Relaxed structures: AgTa0.75Sb0.25O3/KNbO3 on SrTiO3(001)

Each layer is strained to the substrate's lattice, and an alloy is one ordered cell. In a superlattice, the layers' middles were held while the interfaces relaxed.

Bulk AgTa0.75Sb0.25O3, strained in its (001) plane, started from a⁻a⁻c⁺ tilts (AgTa0.75Sb0.25O3), relaxed in r2SCAN:
{"group": "P-1", "cell": {"a": 5.524, "b": 5.524, "c": 7.851, "alpha": 90.02, "beta": 90.03, "gamma": 90.0}, "sites": [["Ag", "2i", 0.0024, 0.4896, 0.7504], ["Ag", "2i", 0.4986, 0.008, 0.2488], ["O", "2i", 0.0562, 0.9942, 0.2502], ["O", "2i", 0.2185, 0.7177, 0.5303], ["O", "2i", 0.2192, 0.7193, 0.9724], ["O", "2i", 0.2808, 0.2198, 0.9707], ["O", "2i", 0.2827, 0.2188, 0.5322], ["O", "2i", 0.4388, 0.4886, 0.2507], ["Sb", "1h", 0.5, 0.5, 0.5], ["Ta", "1a", 0, 0, 0], ["Ta", "1b", 0, 0, 0.5], ["Ta", "1e", 0.5, 0.5, 0]]}

A superlattice of the two layers (11 Ag, 13 K, 13 Nb, 72 O, 3 Sb and 8 Ta atoms), relaxed in r2SCAN:
120
Lattice="5.524 0 0 0 5.524 0 -0.0052 0.318 47.8147" pbc="T T T"
Ta 0.013 0.048 0.045
O 4.007 1.22 0.084
O 4.295 3.988 0.087
Ag 2.763 0.06 1.931
Ag 0.011 2.816 1.934
O 2.492 2.761 1.981
O 0.242 5.531 1.977
O 4.369 1.658 3.723
O 3.923 4.417 3.718
Sb 2.766 2.819 3.923
Ta 5.52 0.057 3.954
O 1.594 1.226 4.149
O 1.175 3.992 4.149
Ag 2.769 0.081 5.902
O 5.223 0.079 5.9
O 3.077 2.843 5.889
Ag 5.519 2.836 5.895
O 1.195 1.681 7.644
O 1.565 4.442 7.644
Ta 5.522 0.116 7.856
Ta 2.76 2.878 7.856
O 3.956 1.313 8.069
O 4.325 4.074 8.069
O 0.297 0.148 9.822
Ag 2.744 0.146 9.81
Ag -0.001 2.916 9.817
O 2.432 2.908 9.825
O 4.329 1.748 11.552
O 3.943 4.506 11.55
Ta 5.521 0.173 11.784
Sb 2.759 2.935 11.784
O 1.575 1.365 12.018
O 1.189 4.123 12.017
O 5.222 0.199 13.747
O 3.086 2.963 13.743
Ag 2.774 0.201 13.759
Ag 5.519 2.955 13.752
O 1.184 1.809 15.531
O 1.576 4.571 15.498
Ta 0.002 0.225 15.703
Ta 2.769 2.993 15.717
O 3.941 1.415 15.929
O 4.347 4.171 15.899
O 0.255 0.228 17.673
Ag 2.752 0.261 17.676
Ag 5.521 3.018 17.692
O 2.48 3.092 17.681
O 4.298 1.849 19.478
O 3.938 4.634 19.5
Ta 0.011 0.294 19.627
O 1.537 1.513 19.732
Sb 2.748 3.062 19.652
O 1.175 4.244 19.877
O 5.419 0.36 21.635
O 2.955 3.05 21.622
K 2.756 0.275 21.668
Ag 5.503 3.027 21.664
Nb 5.517 0.25 23.604
O 1.303 1.781 23.568
O 1.425 4.523 23.597
O 4.095 1.659 23.727
Nb 2.767 3.008 23.652
O 4.154 4.454 23.685
O 2.724 3.077 25.627
K 5.511 3.061 25.644
O 0.041 0.315 25.659
K 2.752 0.293 25.655
Nb 5.475 0.306 27.636
O 4.171 1.714 27.646
O 4.164 4.442 27.643
O 1.412 1.68 27.672
Nb 2.71 3.068 27.678
O 1.408 4.466 27.675
K 2.751 0.313 29.675
O 5.517 0.316 29.677
O 2.769 3.077 29.67
K 5.511 3.076 29.674
Nb 5.519 0.318 31.685
O 1.373 1.702 31.685
O 4.135 1.696 31.686
Nb 2.757 3.08 31.685
O 1.379 4.464 31.685
O 4.141 4.458 31.686
O -0.004 0.318 33.702
K 2.757 0.318 33.702
O 2.756 3.08 33.702
K 5.519 3.08 33.702
Nb 5.519 0.318 35.718
O 1.373 1.702 35.719
O 4.135 1.696 35.717
Nb 2.757 3.08 35.718
O 1.379 4.464 35.719
O 4.141 4.458 35.717
K 2.757 0.318 37.734
O 5.518 0.318 37.734
O 2.758 3.08 37.734
K 5.519 3.08 37.734
O 1.366 1.736 39.745
Nb 2.755 3.044 39.704
O 1.396 4.489 39.745
Nb -0.005 0.279 39.79
O 4.147 1.736 39.756
O 4.12 4.488 39.756
O 0.009 0.324 41.746
K 2.757 0.328 41.762
O 2.741 3.085 41.78
K 5.519 3.084 41.763
Nb 2.76 3.134 43.717
Nb 5.514 0.372 43.846
O 1.391 1.679 43.806
O 4.128 1.683 43.753
O 1.363 4.441 43.804
O 4.15 4.445 43.752
O 5.453 0.316 45.786
K 2.754 0.354 45.777
K 0.001 3.113 45.777
O 2.832 3.082 45.821
O 1.266 1.793 47.681
O 1.484 4.566 47.683
Nb 2.749 3.133 47.768
